Relaxed crystal structures

Li3YIn4 (R-3m), relaxed in r2SCAN+rVV10:
{"group": "R-3m", "cell": {"a": 4.79, "c": 25.437}, "sites": [["Li", "3a", 0, 0, 0], ["Li", "6c", 0, 0, 0.2542], ["Y", "3b", 0, 0, 0.5], ["In", "6c", 0, 0, 0.1109], ["In", "6c", 0, 0, 0.3729]]}

LaAu3In4 (P4/mmm), relaxed in r2SCAN+rVV10:
{"group": "P4/mmm", "cell": {"a": 4.501, "c": 9.264}, "sites": [["La", "1a", 0, 0, 0], ["Au", "1b", 0, 0, 0.5], ["Au", "2h", 0.5, 0.5, 0.1436], ["In", "4i", 0, 0.5, 0.3193]]}

LaAu3In4 (P4/mmm), relaxed in PBEsol:
{"group": "P4/mmm", "cell": {"a": 4.484, "c": 9.273}, "sites": [["La", "1a", 0, 0, 0], ["Au", "1b", 0, 0, 0.5], ["Au", "2h", 0.5, 0.5, 0.1424], ["In", "4i", 0, 0.5, 0.3186]]}

Ca3LaIn4 (R-3m), relaxed in r2SCAN+rVV10:
{"group": "R-3m", "cell": {"a": 5.436, "c": 26.817}, "sites": [["Ca", "3a", 0, 0, 0], ["Ca", "6c", 0, 0, 0.2515], ["La", "3b", 0, 0, 0.5], ["In", "6c", 0, 0, 0.1235], ["In", "6c", 0, 0, 0.3741]]}

Li3IrIn4 (I4/mmm), relaxed in r2SCAN+rVV10:
{"group": "I4/mmm", "cell": {"a": 4.677, "c": 12.661}, "sites": [["Li", "2a", 0, 0, 0], ["Li", "4e", 0, 0, 0.2629], ["Ir", "2b", 0, 0, 0.5], ["In", "8g", 0, 0.5, 0.1237]]}

Li3YIn4 (Im-3m), relaxed in r2SCAN+rVV10:
{"group": "Im-3m", "cell": {"a": 7.061}, "sites": [["Y", "2a", 0, 0, 0], ["Li", "6b", 0, 0.5, 0.5], ["In", "8c", 0.25, 0.25, 0.25]]}
